Relaxed structures from a DFT study of C substituting for Si at the (114)[1-10] symmetric tilt grain boundary in C11b WSi2

They can include metastable forms and reference structures, such as a clean host or a free molecule. Learned potentials proposed many of the starting structures, and made any amorphous part.

A periodic cell (CSi95W48), relaxed in r2SCAN with the first 24 atoms held:
144
Lattice="6.8128 -5.9878 0 6.8128 5.9878 0 0 0 24.0096" pbc="T T T"
Si 7.663 -3.423 0.211
Si 5.392 2.565 0.211
Si 9.934 2.565 0.211
W 2.41 -1.005 0.593
W 6.952 -1.005 0.593
W 11.494 -1.005 0.593
Si 2.732 1.498 1.086
Si 7.274 1.498 1.086
Si 11.815 1.498 1.086
Si 4.811 -1.777 1.706
Si 9.353 -1.777 1.706
Si 7.082 4.211 1.706
Si 1.899 0.114 22.129
Si 6.441 0.114 22.129
Si 10.982 0.114 22.129
Si 6.487 -2.533 22.416
Si 4.215 3.455 22.416
Si 8.757 3.455 22.416
W 6.388 -5.093 22.952
W 4.117 0.895 22.952
W 8.659 0.895 22.952
Si 4.546 -1.522 23.356
Si 9.088 -1.522 23.356
Si 6.817 4.466 23.356
W 7.216 -5.233 2.111
W 4.945 0.754 2.111
W 9.486 0.755 2.114
Si 7.114 -2.675 2.6
Si 4.843 3.313 2.598
Si 9.386 3.313 2.6
Si 2.631 -0.09 3.083
Si 7.172 -0.091 3.079
Si 11.715 -0.09 3.079
W 4.883 -3.514 3.568
W 9.426 -3.517 3.563
W 7.156 2.473 3.567
Si 4.9 -0.925 4.112
Si 9.441 -0.931 4.103
Si 7.174 5.063 4.106
Si 7.166 -4.362 4.554
Si 4.89 1.625 4.552
Si 9.433 1.625 4.557
W 2.633 -1.794 5.064
W 7.178 -1.793 5.059
W 4.904 4.199 5.056
Si 2.631 0.787 5.59
Si 7.17 0.768 5.567
Si 11.716 0.774 5.568
Si 4.906 -2.639 6.049
Si 7.178 3.352 6.048
Si 9.445 -2.641 6.054
W 0.364 -0.062 6.536
W 4.912 -0.066 6.538
W 9.446 -0.075 6.541
Si 4.899 2.494 7.037
Si 7.187 -3.475 7.068
Si 9.449 2.505 7.066
Si 11.715 -0.902 7.537
Si 2.643 -0.913 7.551
Si 7.18 -0.906 7.558
W 2.662 1.632 7.994
W 7.164 1.649 8.024
W 11.729 1.658 8.028
Si 4.913 -1.73 8.533
Si 7.155 4.25 8.519
Si 9.422 -1.845 8.554
Si 7.279 -5.172 8.99
Si 4.892 0.835 9.033
Si 9.475 0.755 8.959
W 7.13 -2.621 9.509
W 4.917 3.446 9.514
W 9.398 3.354 9.507
Si 7.207 -0.097 10.144
Si 11.787 -0.018 10.089
Si 2.655 -0.04 10.155
Si 4.882 -3.423 10.405
Si 7.135 2.514 10.396
W 9.616 -0.94 10.904
W 5.004 -0.877 10.97
W 7.277 5.1 10.955
Si 6.807 -4.476 11.321
Si 9.059 1.449 11.31
Si 4.125 1.551 11.368
C 4.182 3.456 11.535
Si 8.279 -2.701 11.98
Si 3.688 -2.574 12.189
Si 6.028 3.426 12.222
W 6.523 0.993 12.601
W 11.165 0.999 12.607
W 1.964 0.912 12.73
Si 1.81 -1.571 13.116
Si 6.426 -1.569 13.065
Si 10.886 -1.47 13.134
Si 6.509 -4.218 13.693
Si 4.209 1.663 13.738
Si 8.749 1.766 13.665
W 4.147 -0.807 14.116
W 8.686 -0.758 14.083
W 6.402 5.207 14.105
Si 4.219 -3.334 14.6
Si 8.738 -3.322 14.571
Si 6.47 2.652 14.6
Si 1.915 0.068 15.105
Si 6.444 0.072 15.059
Si 10.999 0.1 15.097
W 4.179 3.488 15.543
W 6.464 -2.485 15.579
W 8.724 3.486 15.578
Si 6.458 -5.061 16.102
Si 4.178 0.905 16.116
Si 8.719 0.922 16.088
Si 8.729 -1.636 16.529
Si 6.453 4.348 16.544
Si 4.19 -1.642 16.551
W 8.726 -4.208 17.08
W 6.451 1.783 17.068
W 10.994 1.784 17.07
Si 1.911 -0.782 17.572
Si 6.461 -0.777 17.562
Si 10.995 -0.78 17.562
Si 6.459 -3.348 18.045
Si 4.185 2.635 18.042
Si 8.729 2.634 18.048
W 4.187 0.062 18.538
W 8.731 0.065 18.528
W 13.268 0.064 18.534
Si 4.188 -2.504 19.066
Si 8.729 -2.504 19.061
Si 6.459 3.482 19.063
Si 1.921 0.911 19.545
Si 6.463 0.909 19.543
Si 11.005 0.909 19.545
W 1.916 -1.641 20.035
W 6.459 -1.64 20.033
W 11.001 -1.641 20.029
Si 6.475 -4.231 20.521
Si 4.204 1.756 20.521
Si 8.746 1.756 20.521
Si 4.174 -0.775 20.983
Si 8.716 -0.775 20.979
Si 6.444 5.213 20.981
W 4.229 -3.353 21.503
W 8.772 -3.352 21.502
W 6.501 2.635 21.503

A periodic cell (CSi95W48), relaxed in r2SCAN with the first 24 atoms held:
144
Lattice="6.8128 -5.9878 0 6.8128 5.9878 0 0 0 24.0096" pbc="T T T"
Si 7.663 -3.423 0.211
Si 5.392 2.565 0.211
Si 9.934 2.565 0.211
W 2.41 -1.005 0.593
W 6.952 -1.005 0.593
W 11.494 -1.005 0.593
Si 2.732 1.498 1.086
Si 7.274 1.498 1.086
Si 11.815 1.498 1.086
Si 4.811 -1.777 1.706
Si 9.353 -1.777 1.706
Si 7.082 4.211 1.706
Si 1.899 0.114 22.129
Si 6.441 0.114 22.129
Si 10.982 0.114 22.129
Si 6.487 -2.533 22.416
Si 4.215 3.455 22.416
Si 8.757 3.455 22.416
W 6.388 -5.093 22.952
W 4.117 0.895 22.952
W 8.659 0.895 22.952
Si 4.546 -1.522 23.356
Si 9.088 -1.522 23.356
Si 6.817 4.466 23.356
W 7.18 -5.236 2.116
W 4.909 0.752 2.114
W 9.451 0.751 2.116
Si 7.085 -2.678 2.596
Si 4.813 3.311 2.597
Si 9.355 3.311 2.596
Si 2.586 -0.088 3.079
Si 7.13 -0.091 3.076
Si 11.671 -0.091 3.078
W 4.834 -3.514 3.573
W 9.375 -3.512 3.577
W 7.106 2.475 3.574
Si 4.837 -0.925 4.099
Si 9.38 -0.927 4.106
Si 7.108 5.062 4.106
Si 7.098 -4.363 4.552
Si 4.826 1.627 4.551
Si 9.37 1.626 4.552
W 2.56 -1.792 5.06
W 7.101 -1.792 5.062
W 4.829 4.197 5.065
Si 2.544 0.78 5.578
Si 7.091 0.774 5.561
Si 11.63 0.769 5.566
Si 4.815 -2.64 6.035
Si 7.087 3.353 6.044
Si 9.358 -2.636 6.054
W 0.267 -0.063 6.543
W 4.812 -0.064 6.525
W 9.353 -0.065 6.544
Si 7.075 -3.482 7.057
Si 4.798 2.521 7.069
Si 9.347 2.512 7.061
Si 2.524 -0.897 7.534
Si 7.074 -0.908 7.524
Si 11.608 -0.905 7.549
W 11.61 1.647 8.03
W 7.067 1.651 8.028
W 2.51 1.658 8.053
Si 4.773 -1.75 8.495
Si 7.049 4.249 8.536
Si 9.322 -1.758 8.566
Si 7.05 -5.186 9.003
Si 4.783 0.822 8.951
Si 9.347 0.782 8.987
W 7.025 -2.606 9.51
W 4.76 3.368 9.503
W 9.309 3.361 9.479
Si 7.049 -0.085 10.014
Si 2.468 -0.086 10.086
Si 11.587 -0.101 10.117
Si 4.811 -3.471 10.397
Si 7.075 2.561 10.403
Si 9.24 -3.385 10.575
W 4.777 -0.828 10.894
W 9.299 -0.863 11.005
W 7.065 5.145 10.983
Si 4.489 1.593 11.331
Si 6.925 -4.3 11.413
Si 9.074 1.57 11.357
Si 3.697 -2.625 12.239
Si 7.421 -1.911 12.326
Si 5.968 3.354 12.284
W 6.713 0.879 12.549
W 2.236 0.865 12.591
W 11.273 0.982 12.565
C 5.815 -1.13 12.654
Si 10.909 -1.54 13.035
Si 1.852 -1.536 13.064
Si 6.646 -4.207 13.71
Si 8.88 1.744 13.728
Si 4.3 1.766 13.708
W 4.352 -0.785 14.057
W 8.858 -0.728 14.147
W 6.495 5.214 14.111
Si 8.83 -3.292 14.507
Si 4.377 -3.304 14.586
Si 6.589 2.633 14.609
Si 6.586 0.006 15.081
Si 1.964 0.064 15.073
Si 11.096 0.071 15.078
W 4.292 3.476 15.574
W 8.828 3.506 15.563
W 6.57 -2.518 15.654
Si 6.546 -5.074 16.108
Si 4.285 0.911 16.102
Si 8.825 0.917 16.12
Si 4.287 -1.644 16.559
Si 8.823 -1.64 16.551
Si 6.544 4.344 16.552
W 8.826 -4.216 17.043
W 6.543 1.776 17.052
W 11.07 1.786 17.06
Si 1.993 -0.782 17.566
Si 6.537 -0.78 17.573
Si 11.072 -0.778 17.565
Si 6.535 -3.341 18.037
Si 4.258 2.638 18.039
Si 8.801 2.64 18.043
W 4.247 0.067 18.535
W 8.798 0.067 18.547
W 13.334 0.063 18.532
Si 4.245 -2.505 19.063
Si 8.785 -2.507 19.06
Si 6.513 3.481 19.062
Si 1.969 0.91 19.538
Si 6.515 0.906 19.547
Si 11.058 0.911 19.543
W 1.957 -1.64 20.032
W 6.502 -1.645 20.04
W 11.046 -1.643 20.031
Si 6.51 -4.234 20.52
Si 4.239 1.754 20.52
Si 8.782 1.756 20.522
Si 4.203 -0.775 20.98
Si 8.746 -0.774 20.982
Si 6.474 5.213 20.981
W 4.253 -3.352 21.499
W 8.795 -3.353 21.495
W 6.523 2.636 21.499

A periodic cell (CSi95W48), relaxed in r2SCAN with the first 24 atoms held:
144
Lattice="6.8128 -5.9878 0 6.8128 5.9878 0 0 0 24.0096" pbc="T T T"
Si 7.663 -3.423 0.211
Si 5.392 2.565 0.211
Si 9.934 2.565 0.211
W 2.41 -1.005 0.593
W 6.952 -1.005 0.593
W 11.494 -1.005 0.593
Si 2.732 1.498 1.086
Si 7.274 1.498 1.086
Si 11.815 1.498 1.086
Si 4.811 -1.777 1.706
Si 9.353 -1.777 1.706
Si 7.082 4.211 1.706
Si 1.899 0.114 22.129
Si 6.441 0.114 22.129
Si 10.982 0.114 22.129
Si 6.487 -2.533 22.416
Si 4.215 3.455 22.416
Si 8.757 3.455 22.416
W 6.388 -5.093 22.952
W 4.117 0.895 22.952
W 8.659 0.895 22.952
Si 4.546 -1.522 23.356
Si 9.088 -1.522 23.356
Si 6.817 4.466 23.356
W 7.216 -5.239 2.117
W 4.946 0.749 2.115
W 9.488 0.749 2.115
Si 7.115 -2.683 2.598
Si 4.845 3.306 2.6
Si 9.387 3.306 2.601
Si 2.632 -0.1 3.08
Si 7.175 -0.098 3.078
Si 11.717 -0.099 3.081
W 4.886 -3.526 3.571
W 9.428 -3.526 3.567
W 7.157 2.465 3.57
Si 4.904 -0.941 4.105
Si 9.447 -0.94 4.104
Si 7.175 5.051 4.116
Si 7.166 -4.377 4.558
Si 4.893 1.612 4.554
Si 9.438 1.612 4.556
W 2.637 -1.808 5.07
W 7.179 -1.81 5.057
W 4.91 4.18 5.068
Si 2.632 0.75 5.57
Si 7.177 0.754 5.568
Si 11.72 0.756 5.577
Si 9.45 -2.662 6.046
Si 4.911 -2.661 6.053
Si 7.181 3.329 6.053
W 4.909 -0.087 6.53
W 9.455 -0.087 6.53
W 0.37 -0.084 6.559
Si 7.187 -3.511 7.06
Si 4.913 2.479 7.062
Si 9.463 2.482 7.071
Si 7.183 -0.929 7.541
Si 2.641 -0.931 7.568
Si 11.731 -0.928 7.558
W 2.65 1.611 8.027
W 7.196 1.629 8.035
W 11.731 1.619 8.041
Si 4.904 -1.795 8.529
Si 9.455 -1.775 8.51
Si 7.185 4.216 8.535
Si 4.943 0.745 8.97
Si 9.502 0.751 8.984
Si 7.196 -5.168 9.086
W 7.184 -2.594 9.455
W 4.863 3.32 9.513
W 9.455 3.317 9.534
Si 7.223 -0.108 10.13
Si 2.65 -0.13 10.174
Si 11.765 -0.106 10.153
Si 9.38 -3.502 10.39
Si 7.175 2.524 10.413
Si 5.123 -3.546 10.491
W 5.025 -0.936 10.945
W 9.551 -0.944 10.937
W 7.251 5.058 10.988
Si 4.463 1.43 11.328
Si 9.057 1.445 11.353
Si 8.067 -2.606 12.039
Si 3.665 -2.62 12.104
Si 5.858 3.36 12.121
C 6.465 -5.468 12.259
W 1.898 1 12.62
W 6.583 1.001 12.629
W 11.16 0.967 12.658
Si 1.851 -1.574 13.117
Si 10.828 -1.553 13.106
Si 6.347 -1.493 13.132
Si 6.502 -4.042 13.558
Si 4.16 1.782 13.67
Si 8.739 1.802 13.7
W 6.399 5.234 14.029
W 4.117 -0.742 14.091
W 8.66 -0.744 14.107
Si 4.205 -3.318 14.594
Si 8.717 -3.293 14.584
Si 6.463 2.687 14.58
Si 1.894 0.105 15.071
Si 6.434 0.113 15.085
Si 10.984 0.093 15.084
W 6.439 -2.45 15.586
W 4.182 3.525 15.565
W 8.712 3.527 15.577
Si 6.445 -5.026 16.052
Si 4.168 0.945 16.089
Si 8.714 0.944 16.095
Si 4.171 -1.608 16.54
Si 8.721 -1.611 16.543
Si 6.447 4.37 16.566
W 8.71 -4.181 17.055
W 6.44 1.806 17.064
W 10.99 1.805 17.056
Si 1.905 -0.754 17.563
Si 6.447 -0.757 17.567
Si 10.991 -0.758 17.563
Si 6.448 -3.334 18.043
Si 4.177 2.655 18.044
Si 8.723 2.653 18.047
W 4.176 0.083 18.528
W 8.723 0.081 18.53
W 13.263 0.085 18.522
Si 4.183 -2.488 19.06
Si 8.723 -2.489 19.059
Si 6.453 3.498 19.063
Si 1.914 0.923 19.541
Si 6.457 0.923 19.542
Si 11.001 0.921 19.542
W 1.913 -1.63 20.03
W 6.454 -1.63 20.03
W 10.996 -1.63 20.03
Si 6.472 -4.222 20.519
Si 4.201 1.765 20.52
Si 8.743 1.764 20.521
Si 4.172 -0.766 20.979
Si 8.713 -0.767 20.98
Si 6.443 5.222 20.977
W 4.227 -3.346 21.498
W 8.768 -3.347 21.498
W 6.497 2.641 21.5

A periodic cell (CSi95W48), relaxed in r2SCAN with the first 24 atoms held:
144
Lattice="6.8128 -5.9878 0 6.8128 5.9878 0 0 0 24.0096" pbc="T T T"
Si 7.663 -3.423 0.211
Si 5.392 2.565 0.211
Si 9.934 2.565 0.211
W 2.41 -1.005 0.593
W 6.952 -1.005 0.593
W 11.494 -1.005 0.593
Si 2.732 1.498 1.086
Si 7.274 1.498 1.086
Si 11.815 1.498 1.086
Si 4.811 -1.777 1.706
Si 9.353 -1.777 1.706
Si 7.082 4.211 1.706
Si 1.899 0.114 22.129
Si 6.441 0.114 22.129
Si 10.982 0.114 22.129
Si 6.487 -2.533 22.416
Si 4.215 3.455 22.416
Si 8.757 3.455 22.416
W 6.388 -5.093 22.952
W 4.117 0.895 22.952
W 8.659 0.895 22.952
Si 4.546 -1.522 23.356
Si 9.088 -1.522 23.356
Si 6.817 4.466 23.356
W 7.214 -5.238 2.121
W 4.943 0.75 2.12
W 9.486 0.75 2.118
Si 7.113 -2.681 2.599
Si 4.843 3.309 2.602
Si 9.384 3.307 2.603
Si 2.629 -0.098 3.08
Si 7.171 -0.096 3.08
Si 11.714 -0.095 3.083
W 4.882 -3.521 3.578
W 9.424 -3.523 3.571
W 7.152 2.468 3.575
Si 4.898 -0.939 4.108
Si 9.441 -0.936 4.107
Si 7.17 5.054 4.118
Si 7.161 -4.372 4.561
Si 4.889 1.616 4.558
Si 9.431 1.616 4.557
W 2.633 -1.806 5.075
W 7.171 -1.803 5.061
W 4.902 4.185 5.071
Si 2.626 0.755 5.569
Si 7.168 0.761 5.573
Si 11.716 0.76 5.583
Si 9.444 -2.655 6.046
Si 4.904 -2.66 6.057
Si 7.17 3.337 6.057
W 4.902 -0.087 6.546
W 9.451 -0.074 6.537
W 0.359 -0.075 6.559
Si 7.172 -3.503 7.07
Si 4.904 2.49 7.067
Si 9.448 2.486 7.076
Si 7.178 -0.922 7.543
Si 2.626 -0.928 7.559
Si 11.719 -0.919 7.567
W 2.639 1.617 8.016
W 7.173 1.636 8.04
W 11.729 1.634 8.078
Si 4.89 -1.806 8.53
Si 9.428 -1.767 8.508
Si 7.172 4.244 8.544
Si 4.922 0.743 8.981
Si 9.489 0.759 8.985
Si 7.195 -5.163 9.086
W 7.188 -2.555 9.494
W 4.848 3.33 9.506
W 9.41 3.328 9.525
Si 2.645 -0.134 10.125
Si 7.209 -0.071 10.112
Si 11.765 -0.113 10.2
Si 9.415 -3.517 10.388
Si 7.131 2.578 10.412
Si 4.984 -3.605 10.533
W 5.04 -1.019 10.946
W 9.526 -0.924 10.941
W 7.255 5.113 10.986
Si 4.538 1.427 11.328
Si 8.974 1.468 11.339
C 6.502 -2.767 11.644
Si 3.557 -2.65 12.153
Si 8.332 -2.636 12.219
Si 5.939 3.407 12.209
Si 6.537 -4.583 12.47
W 2.162 0.928 12.552
W 6.617 0.989 12.613
W 10.973 0.878 12.658
Si 1.803 -1.553 13.14
Si 10.858 -1.604 13.116
Si 6.348 -1.536 13.169
Si 8.76 1.745 13.73
Si 4.252 1.777 13.689
W 4.138 -0.76 14.083
W 8.674 -0.799 14.095
W 6.387 5.211 14.061
Si 4.32 -3.354 14.556
Si 8.642 -3.377 14.585
Si 6.491 2.695 14.594
Si 1.88 0.095 15.046
Si 6.46 0.111 15.102
Si 11.007 0.084 15.078
W 6.452 -2.426 15.609
W 4.174 3.493 15.575
W 8.739 3.512 15.58
Si 6.446 -4.978 15.976
Si 4.172 0.927 16.094
Si 8.732 0.926 16.106
Si 4.183 -1.629 16.533
Si 8.73 -1.633 16.541
Si 6.457 4.379 16.534
W 8.725 -4.196 17.062
W 6.453 1.804 17.066
W 10.987 1.789 17.069
Si 1.912 -0.76 17.549
Si 6.453 -0.774 17.559
Si 11 -0.766 17.556
Si 6.453 -3.341 18.033
Si 4.185 2.647 18.042
Si 8.728 2.651 18.043
W 4.186 0.076 18.534
W 8.729 0.075 18.537
W 13.27 0.082 18.511
Si 4.189 -2.493 19.056
Si 8.726 -2.495 19.057
Si 6.457 3.499 19.055
Si 1.919 0.918 19.536
Si 6.463 0.918 19.539
Si 11.004 0.92 19.536
W 1.916 -1.632 20.031
W 6.458 -1.634 20.037
W 11 -1.632 20.032
Si 6.474 -4.225 20.513
Si 4.204 1.762 20.517
Si 8.746 1.762 20.518
Si 4.174 -0.77 20.978
Si 8.715 -0.77 20.979
Si 6.446 5.223 20.968
W 4.23 -3.348 21.503
W 8.771 -3.349 21.503
W 6.5 2.642 21.503

A periodic cell (CSi95W48), relaxed in r2SCAN with the first 24 atoms held:
144
Lattice="6.8128 -5.9878 0 6.8128 5.9878 0 0 0 24.0096" pbc="T T T"
Si 7.663 -3.423 0.211
Si 5.392 2.565 0.211
Si 9.934 2.565 0.211
W 2.41 -1.005 0.593
W 6.952 -1.005 0.593
W 11.494 -1.005 0.593
Si 2.732 1.498 1.086
Si 7.274 1.498 1.086
Si 11.815 1.498 1.086
Si 4.811 -1.777 1.706
Si 9.353 -1.777 1.706
Si 7.082 4.211 1.706
Si 1.899 0.114 22.129
Si 6.441 0.114 22.129
Si 10.982 0.114 22.129
Si 6.487 -2.533 22.416
Si 4.215 3.455 22.416
Si 8.757 3.455 22.416
W 6.388 -5.093 22.952
W 4.117 0.895 22.952
W 8.659 0.895 22.952
Si 4.546 -1.522 23.356
Si 9.088 -1.522 23.356
Si 6.817 4.466 23.356
W 7.2 -5.232 2.11
W 4.929 0.754 2.107
W 9.472 0.754 2.108
Si 7.102 -2.673 2.601
Si 4.83 3.313 2.596
Si 9.373 3.314 2.595
Si 2.612 -0.088 3.077
Si 7.154 -0.092 3.074
Si 11.695 -0.09 3.076
W 4.864 -3.513 3.567
W 9.402 -3.512 3.569
W 7.134 2.473 3.555
Si 4.874 -0.924 4.099
Si 9.415 -0.925 4.101
Si 7.145 5.063 4.103
Si 4.865 1.63 4.548
Si 9.405 1.629 4.548
Si 7.135 -4.361 4.551
W 2.604 -1.787 5.052
W 7.143 -1.789 5.064
W 4.869 4.198 5.052
Si 7.138 0.773 5.549
Si 2.595 0.776 5.569
Si 11.677 0.77 5.562
Si 4.872 -2.641 6.041
Si 9.402 -2.636 6.049
Si 7.136 3.358 6.031
W 0.321 -0.058 6.537
W 4.859 -0.066 6.517
W 9.416 -0.066 6.524
Si 7.13 -3.476 7.056
Si 4.851 2.517 7.058
Si 9.418 2.516 7.051
Si 2.597 -0.902 7.54
Si 11.661 -0.912 7.546
Si 7.136 -0.835 7.599
W 7.134 1.721 7.937
W 2.602 1.641 8.045
W 11.653 1.628 8.031
Si 4.869 -1.751 8.498
Si 9.37 -1.748 8.526
Si 7.124 4.239 8.528
Si 7.143 -5.213 8.987
Si 4.998 0.766 8.966
Si 9.273 0.773 8.977
W 7.105 -2.641 9.485
W 4.803 3.361 9.516
W 9.402 3.386 9.504
Si 2.608 -0.102 10.116
Si 11.648 -0.126 10.108
Si 7.124 2.435 10.344
Si 4.849 -3.504 10.387
Si 9.38 -3.452 10.441
W 5.132 -0.923 10.924
C 7.153 -0.841 10.852
W 9.268 -0.888 10.987
W 7.19 5.097 10.969
Si 6.835 -4.428 11.347
Si 4.541 1.458 11.337
Si 9.113 1.581 11.337
Si 3.765 -2.554 12.206
Si 5.959 3.344 12.19
Si 8.318 -2.635 12.389
W 6.77 0.907 12.537
W 2.132 0.969 12.626
W 11.271 0.978 12.559
Si 1.836 -1.546 13.076
Si 10.906 -1.522 13.064
Si 6.391 -1.593 13.165
Si 6.561 -4.241 13.724
Si 4.283 1.744 13.7
Si 8.865 1.738 13.704
W 4.187 -0.791 14.11
W 6.451 5.202 14.118
W 8.705 -0.785 14.164
Si 4.276 -3.338 14.598
Si 6.547 2.644 14.582
Si 8.828 -3.362 14.659
Si 1.941 0.056 15.086
Si 6.483 0.078 15.077
Si 11.035 0.066 15.072
W 6.501 -2.502 15.61
W 4.241 3.492 15.574
W 8.778 3.489 15.563
Si 6.488 -5.083 16.112
Si 4.219 0.907 16.109
Si 8.758 0.91 16.115
Si 4.229 -1.642 16.554
Si 8.766 -1.645 16.581
Si 6.503 4.341 16.554
W 8.759 -4.215 17.08
W 6.482 1.781 17.061
W 11.025 1.78 17.066
Si 1.947 -0.786 17.572
Si 6.486 -0.78 17.577
Si 11.032 -0.78 17.57
Si 8.758 2.634 18.048
Si 6.485 -3.357 18.06
Si 4.215 2.635 18.05
W 4.21 0.062 18.536
W 8.755 0.063 18.543
W 13.298 0.059 18.537
Si 4.209 -2.509 19.067
Si 8.751 -2.511 19.073
Si 6.48 3.479 19.066
Si 6.482 0.907 19.547
Si 11.025 0.906 19.548
Si 1.942 0.903 19.555
W 1.933 -1.644 20.032
W 6.475 -1.643 20.037
W 11.018 -1.643 20.033
Si 6.488 -4.235 20.527
Si 4.219 1.754 20.524
Si 8.76 1.754 20.524
Si 4.186 -0.776 20.984
Si 8.727 -0.776 20.986
Si 6.456 5.211 20.985
W 4.239 -3.354 21.502
W 8.781 -3.355 21.504
W 6.509 2.635 21.5

A periodic cell (CSi95W48), relaxed in r2SCAN with the first 24 atoms held:
144
Lattice="6.8128 -5.9878 0 6.8128 5.9878 0 0 0 24.0096" pbc="T T T"
Si 7.663 -3.423 0.211
Si 5.392 2.565 0.211
Si 9.934 2.565 0.211
W 2.41 -1.005 0.593
W 6.952 -1.005 0.593
W 11.494 -1.005 0.593
Si 2.732 1.498 1.086
Si 7.274 1.498 1.086
Si 11.815 1.498 1.086
Si 4.811 -1.777 1.706
Si 9.353 -1.777 1.706
Si 7.082 4.211 1.706
Si 1.899 0.114 22.129
Si 6.441 0.114 22.129
Si 10.982 0.114 22.129
Si 6.487 -2.533 22.416
Si 4.215 3.455 22.416
Si 8.757 3.455 22.416
W 6.388 -5.093 22.952
W 4.117 0.895 22.952
W 8.659 0.895 22.952
Si 4.546 -1.522 23.356
Si 9.088 -1.522 23.356
Si 6.817 4.466 23.356
W 7.183 -5.239 2.113
W 9.455 0.75 2.113
W 4.911 0.75 2.113
Si 7.087 -2.681 2.593
Si 4.816 3.308 2.597
Si 9.359 3.308 2.595
Si 2.591 -0.092 3.078
Si 7.133 -0.095 3.074
Si 11.675 -0.095 3.077
W 4.839 -3.519 3.572
W 9.381 -3.517 3.575
W 7.111 2.47 3.571
Si 4.843 -0.932 4.1
Si 9.387 -0.933 4.104
Si 7.115 5.055 4.102
Si 7.105 -4.372 4.548
Si 4.832 1.621 4.552
Si 9.376 1.618 4.55
W 2.566 -1.799 5.059
W 7.109 -1.802 5.051
W 4.839 4.189 5.064
Si 2.553 0.774 5.576
Si 7.097 0.764 5.558
Si 11.641 0.762 5.567
Si 4.824 -2.648 6.039
Si 7.095 3.341 6.042
Si 9.367 -2.643 6.053
W 0.278 -0.077 6.534
W 4.819 -0.071 6.526
W 9.366 -0.073 6.538
Si 7.084 -3.49 7.049
Si 4.808 2.51 7.075
Si 9.357 2.5 7.058
Si 2.539 -0.909 7.531
Si 7.085 -0.92 7.512
Si 11.616 -0.917 7.551
W 2.537 1.645 8.049
W 7.072 1.632 8.026
W 11.607 1.626 8.04
Si 4.788 -1.755 8.509
Si 7.064 4.231 8.527
Si 9.337 -1.773 8.56
Si 7.077 -5.215 8.978
Si 4.789 0.796 8.97
Si 9.346 0.767 8.98
W 7.038 -2.644 9.422
W 9.328 3.345 9.471
W 4.776 3.364 9.518
Si 7.024 -0.135 10.007
Si 2.526 -0.097 10.074
Si 11.647 -0.116 10.135
Si 4.843 -3.462 10.416
Si 7.103 2.532 10.393
Si 9.223 -3.365 10.589
W 4.801 -0.859 10.943
W 7.131 5.119 10.963
W 9.264 -0.867 11.058
Si 6.943 -4.341 11.343
Si 9.135 1.602 11.33
Si 4.499 1.569 11.351
Si 5.986 3.355 12.245
Si 3.733 -2.606 12.288
C 7.838 -1.161 12.444
W 6.835 0.881 12.53
W 2.219 0.907 12.578
W 11.246 0.974 12.589
Si 6.239 -1.783 12.93
Si 1.862 -1.514 13.06
Si 10.961 -1.543 13.105
Si 6.666 -4.214 13.649
Si 4.325 1.752 13.713
Si 8.896 1.776 13.722
W 4.244 -0.771 14.13
W 6.507 5.227 14.11
W 8.857 -0.713 14.176
Si 8.856 -3.294 14.525
Si 4.324 -3.335 14.621
Si 6.596 2.648 14.596
Si 2 0.082 15.076
Si 6.533 0.059 15.071
Si 11.128 0.088 15.091
W 6.557 -2.477 15.55
W 4.296 3.497 15.579
W 8.816 3.506 15.578
Si 6.551 -5.05 16.09
Si 4.262 0.92 16.109
Si 8.804 0.943 16.134
Si 4.281 -1.631 16.557
Si 8.82 -1.634 16.566
Si 6.54 4.36 16.554
W 8.799 -4.192 17.048
W 6.526 1.79 17.055
W 11.074 1.796 17.067
Si 1.981 -0.769 17.57
Si 6.53 -0.773 17.564
Si 11.066 -0.768 17.573
Si 6.525 -3.342 18.041
Si 4.249 2.644 18.049
Si 8.791 2.65 18.049
W 4.243 0.072 18.533
W 8.787 0.072 18.548
W 13.329 0.074 18.53
Si 4.238 -2.5 19.066
Si 8.78 -2.5 19.065
Si 6.507 3.489 19.064
Si 1.966 0.916 19.54
Si 6.507 0.913 19.547
Si 11.052 0.914 19.549
W 1.955 -1.635 20.031
W 6.497 -1.636 20.03
W 11.039 -1.638 20.034
Si 6.507 -4.228 20.521
Si 4.236 1.758 20.523
Si 8.778 1.76 20.525
Si 4.201 -0.771 20.982
Si 8.741 -0.771 20.985
Si 6.472 5.218 20.981
W 4.25 -3.35 21.499
W 8.792 -3.35 21.496
W 6.52 2.639 21.497
